Relaxed structures from a DFT study of In on Si's site at the Frank partial of interstitial type in Si (Fd-3m)

They can include metastable forms and reference structures, such as a clean host or a free molecule. Learned potentials proposed many of the starting structures, and made any amorphous part.

The defect in the dipole's cell (InSi623, charge +1), relaxed in r2SCAN:
624
Lattice="20.0514 -20.3168 -0.0005 20.2121 20.3168 -0.0013 0 0 15.3992" pbc="T T T"
Si 25.36 -12.396 0.018
Si 18.648 -9.76 0.017
Si 14.125 -9.152 0.003
Si 20.896 -9.018 0.036
Si 14.14 -6.763 0.041
Si 25.563 6.807 0.036
Si 18.801 9.017 0.035
Si 25.579 9.196 -0.001
Si 21.048 9.771 0.014
Si 14.338 12.391 0.02
Si 25.374 -10.052 0.054
Si 27.662 -9.53 0.096
Si 27.655 -7.147 0.11
Si 20.919 -6.669 0.072
Si 29.923 -6.576 0.123
Si 23.198 -5.993 0.09
Si 16.375 -5.895 0.063
Si 23.239 -3.623 0.123
Si 16.389 -3.516 0.112
Si 25.528 -2.936 0.142
Si 11.802 -2.811 0.118
Si 18.669 -2.737 0.119
Si 21.046 2.751 0.115
Si 27.929 3.061 0.087
Si 23.323 3.537 0.103
Si 16.456 3.601 0.132
Si 23.334 5.919 0.057
Si 16.498 5.976 0.094
Si 9.778 6.556 0.128
Si 18.777 6.666 0.072
Si 12.044 7.133 0.114
Si 12.041 9.514 0.097
Si 14.324 10.047 0.055
Si 29.943 -4.179 0.179
Si 25.477 -0.548 0.176
Si 18.72 -0.366 0.181
Si 21.001 0.379 0.174
Si 14.169 2.891 0.161
Si 9.758 4.159 0.174
Si 14.177 0.472 0.273
Si 11.915 -0.297 0.423
In 27.92 0.451 0.511
Si 8.294 -1.338 1.471
Si 31.38 1.369 1.515
Si 6.006 -1.134 1.6
Si 33.666 1.151 1.628
Si 33.716 -1.113 1.689
Si 5.949 1.127 1.66
Si 3.838 1.958 1.744
Si 37.799 1.982 1.74
Si 22.078 18.35 1.737
Si 19.736 -19.146 1.757
Si 17.559 -15.993 1.841
Si 6.384 -4.762 1.841
Si 8.503 -3.632 1.839
Si 35.829 -1.956 1.75
Si 31.191 3.678 1.836
Si 33.312 4.796 1.846
Si 22.127 16.01 1.837
Si 19.929 19.16 1.757
Si 24.116 -16.06 1.872
Si 19.755 -15.203 1.859
Si 26.443 -13.253 1.943
Si 13.085 -13.194 1.871
Si 19.753 -12.872 1.899
Si 15.268 -12.224 1.891
Si 21.989 -12.146 1.92
Si 15.277 -9.867 1.926
Si 10.812 -9.561 1.892
Si 17.506 -9.015 1.946
Si 10.858 -7.184 1.888
Si 33.335 -4.747 1.91
Si 35.629 -4.257 1.875
Si 6.362 4.738 1.899
Si 28.841 7.241 1.891
Si 22.197 9.034 1.942
Si 28.888 9.615 1.893
Si 24.421 9.9 1.922
Si 17.707 12.149 1.919
Si 24.429 12.255 1.886
Si 19.939 12.882 1.897
Si 13.256 13.244 1.948
Si 26.613 13.23 1.865
Si 19.934 15.213 1.857
Si 28.742 -10.447 2.026
Si 22.011 -9.811 1.959
Si 24.288 -9.189 1.982
Si 31.005 -7.508 2.036
Si 24.31 -6.826 2.014
Si 17.524 -6.653 1.984
Si 26.593 -6.211 2.038
Si 12.982 -6.027 1.969
Si 19.788 -5.881 2.001
Si 12.971 -3.592 2.033
Si 19.824 -3.516 2.039
Si 15.233 -2.736 2.044
Si 24.499 2.758 2.022
Si 19.891 3.528 2.037
Si 26.738 3.684 2.032
Si 19.921 5.892 1.999
Si 26.71 6.1 1.985
Si 13.111 6.2 2.042
Si 22.181 6.672 1.979
Si 15.391 6.821 2.016
Si 8.696 7.49 2.038
Si 15.413 9.184 1.982
Si 17.687 9.814 1.957
Si 10.959 10.431 2.025
Si 26.633 -3.805 2.073
Si 22.117 -2.789 2.052
Si 22.16 -0.411 2.096
Si 24.452 0.349 2.122
Si 17.578 0.421 2.112
Si 17.602 2.797 2.058
Si 10.793 3.153 2.133
Si 13.073 3.795 2.077
Si 28.926 -3.202 2.169
Si 15.309 -0.342 2.169
Si 10.875 0.716 2.423
Si 28.917 -0.812 2.56
Si 8.821 -0.068 3.334
Si 30.915 0.071 3.396
Si 5.026 -1.923 3.547
Si 32.572 -1.595 3.638
Si 7.147 1.597 3.58
Si 34.652 1.944 3.571
Si 20.75 -18.341 3.686
Si 2.87 -1.155 3.652
Si 36.829 -1.144 3.674
Si 2.837 1.157 3.668
Si 36.804 1.17 3.66
Si 18.918 18.351 3.687
Si 20.829 -16 3.78
Si 23.047 -15.263 3.8
Si 16.468 -15.225 3.773
Si 23.078 -12.95 3.842
Si 16.433 -12.902 3.812
Si 18.646 -12.097 3.828
Si 11.958 -10.223 3.817
Si 9.709 -6.532 3.803
Si 5.178 -4.212 3.756
Si 9.728 -4.143 3.787
Si 32.257 -3.883 3.83
Si 7.444 3.881 3.82
Si 29.969 4.18 3.786
Si 34.512 4.236 3.76
Si 29.991 6.572 3.801
Si 32.126 7.73 3.799
Si 27.739 10.266 3.818
Si 21.051 12.112 3.825
Si 27.784 12.628 3.796
Si 23.261 12.926 3.808
Si 16.617 12.951 3.842
Si 23.222 15.246 3.768
Si 16.646 15.264 3.803
Si 18.859 16.009 3.778
Si 25.359 -12.396 3.869
Si 25.375 -10.054 3.905
Si 18.652 -9.757 3.867
Si 27.66 -9.528 3.947
Si 14.12 -9.16 3.853
Si 20.901 -9.01 3.886
Si 14.138 -6.768 3.89
Si 20.927 -6.659 3.923
Si 23.207 -5.973 3.941
Si 16.374 -5.897 3.913
Si 23.331 3.53 3.945
Si 23.333 5.915 3.906
Si 16.499 5.976 3.943
Si 18.777 6.666 3.921
Si 25.554 6.822 3.899
Si 18.801 9.017 3.885
Si 25.575 9.207 3.858
Si 12.042 9.514 3.948
Si 21.047 9.771 3.864
Si 14.325 10.046 3.906
Si 14.34 12.389 3.873
Si 27.66 -7.146 3.962
Si 29.933 -6.589 3.988
Si 29.95 -4.204 4.044
Si 23.253 -3.598 3.977
Si 16.389 -3.517 3.961
Si 25.541 -2.89 4.002
Si 11.802 -2.811 3.967
Si 18.669 -2.738 3.967
Si 18.724 -0.367 4.024
Si 21.007 0.378 4.016
Si 21.05 2.751 3.962
Si 27.906 2.837 3.953
Si 14.169 2.89 4.01
Si 16.456 3.6 3.98
Si 9.758 4.159 4.023
Si 9.778 6.556 3.977
Si 12.044 7.133 3.963
Si 25.551 -0.469 4.096
Si 14.178 0.471 4.121
Si 11.915 -0.297 4.272
Si 27.815 0.294 4.306
Si 8.291 -1.337 5.321
Si 31.42 1.364 5.354
Si 6.002 -1.133 5.451
Si 5.944 1.127 5.511
Si 33.699 1.15 5.486
Si 19.741 -19.145 5.611
Si 35.863 -1.956 5.614
Si 33.763 -1.112 5.559
Si 3.832 1.956 5.597
Si 37.808 1.982 5.595
Si 22.075 18.352 5.588
Si 19.926 19.161 5.61
Si 24.115 -16.062 5.722
Si 17.561 -15.993 5.692
Si 19.755 -15.202 5.71
Si 13.085 -13.199 5.72
Si 19.755 -12.871 5.749
Si 15.267 -12.226 5.74
Si 10.811 -9.567 5.74
Si 10.858 -7.189 5.736
Si 6.382 -4.76 5.691
Si 35.631 -4.255 5.727
Si 8.502 -3.631 5.689
Si 31.195 3.663 5.686
Si 6.36 4.737 5.748
Si 33.311 4.791 5.694
Si 28.84 7.223 5.734
Si 28.888 9.603 5.738
Si 24.427 12.26 5.739
Si 19.939 12.882 5.747
Si 26.611 13.233 5.716
Si 19.935 15.214 5.707
Si 22.126 16.012 5.687
Si 26.442 -13.255 5.793
Si 21.99 -12.145 5.769
Si 15.276 -9.869 5.775
Si 22.013 -9.81 5.808
Si 24.289 -9.185 5.83
Si 17.505 -9.016 5.795
Si 17.523 -6.655 5.834
Si 12.981 -6.029 5.818
Si 33.336 -4.743 5.754
Si 19.919 5.891 5.848
Si 26.72 6.058 5.813
Si 22.18 6.669 5.828
Si 22.196 9.032 5.791
Si 15.413 9.182 5.832
Si 17.687 9.813 5.807
Si 24.417 9.905 5.777
Si 17.707 12.149 5.769
Si 13.258 13.248 5.798
Si 28.743 -10.448 5.875
Si 31.009 -7.517 5.894
Si 24.312 -6.822 5.863
Si 26.594 -6.206 5.887
Si 19.786 -5.882 5.85
Si 26.631 -3.798 5.919
Si 12.971 -3.593 5.881
Si 19.819 -3.518 5.889
Si 22.108 -2.788 5.902
Si 15.233 -2.737 5.893
Si 17.603 2.796 5.906
Si 24.478 2.751 5.881
Si 19.891 3.527 5.884
Si 26.735 3.616 5.869
Si 13.073 3.793 5.925
Si 13.111 6.198 5.89
Si 15.391 6.82 5.865
Si 8.696 7.489 5.887
Si 10.961 10.425 5.88
Si 28.908 -3.153 5.982
Si 22.137 -0.411 5.951
Si 15.31 -0.342 6.016
Si 17.58 0.42 5.958
Si 24.405 0.354 5.989
Si 10.793 3.152 5.982
Si 28.819 -0.708 6.3
Si 10.875 0.716 6.271
Si 8.821 -0.067 7.183
Si 30.867 0.08 7.202
Si 5.022 -1.921 7.399
Si 7.147 1.596 7.429
Si 34.664 1.947 7.429
Si 20.744 -18.342 7.546
Si 32.536 -1.587 7.46
Si 2.863 -1.156 7.507
Si 36.844 -1.142 7.539
Si 2.832 1.157 7.524
Si 36.812 1.171 7.516
Si 18.928 18.351 7.549
Si 20.829 -16 7.63
Si 23.046 -15.264 7.65
Si 16.468 -15.224 7.623
Si 5.177 -4.209 7.606
Si 9.727 -4.145 7.636
Si 29.967 4.175 7.632
Si 34.513 4.238 7.611
Si 29.988 6.567 7.649
Si 32.124 7.727 7.646
Si 27.784 12.623 7.643
Si 23.22 15.251 7.619
Si 18.861 16.009 7.63
Si 23.078 -12.95 7.691
Si 16.433 -12.902 7.661
Si 25.358 -12.396 7.718
Si 18.646 -12.097 7.677
Si 11.957 -10.226 7.666
Si 18.651 -9.757 7.716
Si 14.119 -9.161 7.702
Si 20.9 -9.01 7.735
Si 14.137 -6.77 7.74
Si 9.709 -6.535 7.651
Si 32.252 -3.878 7.672
Si 7.443 3.88 7.669
Si 25.563 6.795 7.734
Si 18.8 9.017 7.735
Si 25.58 9.19 7.698
Si 21.046 9.77 7.713
Si 27.74 10.259 7.663
Si 21.05 12.112 7.675
Si 14.342 12.389 7.721
Si 23.257 12.932 7.657
Si 16.619 12.95 7.693
Si 16.647 15.264 7.653
Si 25.375 -10.053 7.753
Si 27.66 -9.528 7.795
Si 27.658 -7.146 7.807
Si 20.925 -6.66 7.772
Si 29.923 -6.569 7.823
Si 23.205 -5.973 7.789
Si 16.372 -5.898 7.762
Si 23.248 -3.597 7.825
Si 16.386 -3.519 7.811
Si 25.533 -2.888 7.848
Si 11.802 -2.812 7.816
Si 18.665 -2.739 7.817
Si 21.042 2.75 7.814
Si 27.896 2.835 7.81
Si 23.319 3.533 7.801
Si 16.456 3.6 7.829
Si 23.331 5.914 7.756
Si 16.498 5.975 7.792
Si 9.779 6.554 7.826
Si 18.776 6.666 7.77
Si 12.045 7.128 7.813
Si 12.045 9.505 7.796
Si 14.326 10.046 7.756
Si 29.94 -4.169 7.867
Si 25.519 -0.464 7.949
Si 18.715 -0.367 7.877
Si 20.991 0.378 7.869
Si 14.169 2.89 7.859
Si 9.758 4.158 7.873
Si 14.177 0.471 7.968
Si 11.915 -0.298 8.12
Si 27.771 0.313 8.125
Si 8.293 -1.337 9.168
Si 31.389 1.365 9.178
Si 6.005 -1.134 9.3
Si 33.671 1.152 9.323
Si 33.724 -1.11 9.391
Si 5.949 1.127 9.361
Si 3.838 1.957 9.446
Si 22.074 18.352 9.447
Si 19.73 -19.145 9.471
Si 17.559 -15.994 9.543
Si 6.383 -4.76 9.539
Si 8.502 -3.631 9.537
Si 35.833 -1.951 9.461
Si 37.793 1.98 9.462
Si 31.191 3.663 9.533
Si 33.308 4.793 9.543
Si 22.126 16.012 9.54
Si 19.924 19.16 9.474
Si 24.116 -16.061 9.572
Si 19.754 -15.203 9.559
Si 26.442 -13.256 9.641
Si 13.083 -13.198 9.568
Si 19.754 -12.872 9.599
Si 15.266 -12.226 9.589
Si 21.989 -12.146 9.618
Si 15.275 -9.87 9.624
Si 10.81 -9.567 9.589
Si 17.504 -9.016 9.644
Si 10.857 -7.189 9.585
Si 33.333 -4.741 9.597
Si 35.627 -4.253 9.573
Si 6.361 4.737 9.598
Si 28.839 7.224 9.582
Si 22.195 9.033 9.64
Si 28.887 9.603 9.586
Si 24.417 9.904 9.614
Si 17.707 12.148 9.621
Si 24.427 12.259 9.581
Si 19.939 12.882 9.598
Si 13.256 13.249 9.643
Si 26.611 13.232 9.562
Si 19.935 15.213 9.559
Si 28.743 -10.451 9.722
Si 22.011 -9.811 9.657
Si 24.287 -9.187 9.678
Si 31.009 -7.519 9.722
Si 24.309 -6.824 9.71
Si 17.521 -6.655 9.683
Si 26.591 -6.211 9.733
Si 12.98 -6.029 9.668
Si 19.784 -5.883 9.699
Si 12.97 -3.594 9.731
Si 19.816 -3.52 9.738
Si 15.231 -2.737 9.742
Si 24.471 2.752 9.735
Si 19.888 3.529 9.736
Si 26.728 3.618 9.723
Si 19.918 5.892 9.697
Si 26.718 6.06 9.664
Si 13.111 6.198 9.742
Si 22.178 6.67 9.677
Si 15.391 6.819 9.715
Si 8.695 7.488 9.736
Si 15.413 9.182 9.682
Si 17.687 9.813 9.658
Si 10.961 10.423 9.719
Si 26.625 -3.803 9.761
Si 28.903 -3.161 9.822
Si 22.104 -2.79 9.752
Si 22.122 -0.413 9.803
Si 17.571 0.421 9.808
Si 24.386 0.353 9.841
Si 17.599 2.796 9.757
Si 10.793 3.151 9.832
Si 13.073 3.793 9.776
Si 15.305 -0.342 9.867
Si 28.814 -0.713 10.096
Si 10.877 0.715 10.12
Si 8.823 -0.069 11.032
Si 30.84 0.094 11.034
Si 5.03 -1.924 11.248
Si 32.506 -1.586 11.307
Si 7.151 1.596 11.279
Si 34.606 1.941 11.291
Si 20.752 -18.342 11.393
Si 2.875 -1.156 11.357
Si 36.808 -1.144 11.393
Si 2.839 1.156 11.372
Si 36.769 1.171 11.375
Si 18.902 18.353 11.402
Si 20.829 -16 11.48
Si 23.046 -15.264 11.5
Si 16.466 -15.226 11.471
Si 23.077 -12.951 11.54
Si 16.43 -12.904 11.51
Si 18.644 -12.099 11.527
Si 11.957 -10.222 11.515
Si 9.709 -6.532 11.499
Si 5.18 -4.213 11.456
Si 9.728 -4.144 11.485
Si 32.252 -3.883 11.518
Si 7.444 3.881 11.519
Si 29.969 4.183 11.479
Si 34.508 4.237 11.46
Si 29.99 6.575 11.497
Si 32.125 7.731 11.494
Si 25.574 9.207 11.539
Si 27.739 10.265 11.509
Si 21.052 12.111 11.525
Si 27.784 12.627 11.491
Si 23.262 12.925 11.506
Si 16.616 12.952 11.543
Si 23.223 15.245 11.468
Si 16.643 15.266 11.501
Si 18.857 16.009 11.479
Si 25.357 -12.399 11.566
Si 25.372 -10.057 11.601
Si 18.65 -9.758 11.566
Si 27.658 -9.536 11.643
Si 14.119 -9.16 11.551
Si 20.899 -9.013 11.584
Si 14.137 -6.769 11.589
Si 20.923 -6.662 11.621
Si 23.203 -5.978 11.638
Si 16.372 -5.898 11.612
Si 23.329 5.918 11.605
Si 16.498 5.975 11.643
Si 18.777 6.666 11.621
Si 25.552 6.822 11.571
Si 18.801 9.016 11.585
Si 12.041 9.513 11.646
Si 21.048 9.77 11.563
Si 14.325 10.046 11.604
Si 14.338 12.389 11.568
Si 27.655 -7.157 11.651
Si 29.926 -6.6 11.656
Si 29.946 -4.218 11.683
Si 23.244 -3.604 11.673
Si 16.385 -3.519 11.661
Si 25.532 -2.9 11.694
Si 11.802 -2.811 11.666
Si 18.664 -2.739 11.667
Si 18.706 -0.368 11.726
Si 20.978 0.378 11.716
Si 21.04 2.751 11.665
Si 14.169 2.89 11.71
Si 27.893 2.851 11.665
Si 23.32 3.534 11.655
Si 16.456 3.6 11.681
Si 9.758 4.158 11.722
Si 9.778 6.555 11.676
Si 12.044 7.133 11.663
Si 25.502 -0.479 11.788
Si 14.178 0.471 11.822
Si 27.758 0.309 11.929
Si 11.915 -0.297 11.972
Si 8.297 -1.338 13.02
Si 31.299 1.356 13.045
Si 6.009 -1.134 13.15
Si 5.951 1.127 13.21
Si 33.605 1.149 13.197
Si 19.734 -19.147 13.311
Si 35.797 -1.948 13.32
Si 33.674 -1.111 13.252
Si 3.841 1.958 13.295
Si 37.797 1.982 13.296
Si 22.078 18.35 13.289
Si 19.929 19.159 13.312
Si 24.117 -16.06 13.422
Si 17.558 -15.993 13.392
Si 19.754 -15.202 13.409
Si 13.082 -13.195 13.417
Si 19.753 -12.871 13.448
Si 15.266 -12.226 13.438
Si 10.811 -9.561 13.438
Si 10.858 -7.184 13.434
Si 6.384 -4.762 13.39
Si 33.331 -4.747 13.443
Si 35.623 -4.253 13.423
Si 8.503 -3.632 13.388
Si 31.186 3.676 13.388
Si 6.362 4.738 13.448
Si 33.31 4.795 13.39
Si 28.841 7.24 13.428
Si 28.887 9.614 13.433
Si 24.43 12.255 13.435
Si 19.939 12.882 13.447
Si 26.613 13.23 13.414
Si 19.934 15.213 13.407
Si 22.127 16.009 13.387
Si 26.442 -13.254 13.492
Si 21.989 -12.146 13.468
Si 15.275 -9.868 13.473
Si 22.01 -9.811 13.507
Si 24.289 -9.191 13.528
Si 17.504 -9.017 13.494
Si 17.521 -6.655 13.533
Si 12.981 -6.027 13.518
Si 19.785 -5.884 13.549
Si 19.92 5.892 13.549
Si 26.707 6.099 13.491
Si 22.18 6.672 13.529
Si 22.196 9.034 13.491
Si 15.412 9.183 13.531
Si 17.687 9.813 13.507
Si 24.421 9.9 13.469
Si 17.707 12.148 13.469
Si 13.253 13.244 13.492
Si 28.741 -10.449 13.573
Si 31.002 -7.51 13.581
Si 24.308 -6.827 13.559
Si 26.595 -6.224 13.579
Si 26.626 -3.817 13.606
Si 12.971 -3.592 13.582
Si 19.817 -3.52 13.588
Si 28.938 -3.23 13.638
Si 22.107 -2.793 13.602
Si 15.233 -2.736 13.594
Si 22.113 -0.414 13.641
Si 17.6 2.797 13.608
Si 24.481 2.758 13.587
Si 19.889 3.528 13.588
Si 26.722 3.684 13.555
Si 13.073 3.794 13.626
Si 13.111 6.2 13.591
Si 15.391 6.82 13.565
Si 8.696 7.489 13.586
Si 10.958 10.429 13.575
Si 15.308 -0.342 13.72
Si 24.376 0.35 13.68
Si 17.576 0.421 13.664
Si 10.793 3.153 13.682
Si 28.866 -0.838 13.758
Si 10.877 0.716 13.972
Si 8.824 -0.069 14.883
Si 30.784 0.072 14.935
Si 5.029 -1.924 15.097
Si 7.152 1.597 15.13
Si 34.628 1.948 15.117
Si 20.751 -18.34 15.237
Si 32.482 -1.606 15.182
Si 2.873 -1.157 15.202
Si 36.824 -1.144 15.226
Si 2.838 1.156 15.219
Si 36.785 1.171 15.207
Si 18.914 18.351 15.239
Si 20.829 -15.999 15.329
Si 23.048 -15.262 15.349
Si 16.466 -15.225 15.322
Si 5.179 -4.213 15.306
Si 9.728 -4.144 15.336
Si 34.507 4.239 15.309
Si 29.998 4.27 15.333
Si 32.139 7.755 15.347
Si 27.785 12.624 15.343
Si 23.223 15.246 15.317
Si 16.643 15.264 15.35
Si 18.857 16.008 15.327
Si 16.43 -12.904 15.36
Si 23.078 -12.949 15.391
Si 18.643 -12.1 15.377
Si 11.963 -10.206 15.366
Si 9.709 -6.534 15.351
Si 32.259 -3.904 15.375
Si 7.444 3.881 15.37
Si 30.007 6.63 15.35
Si 27.741 10.261 15.364
Si 21.051 12.111 15.375
Si 23.262 12.925 15.356
Si 16.616 12.951 15.391
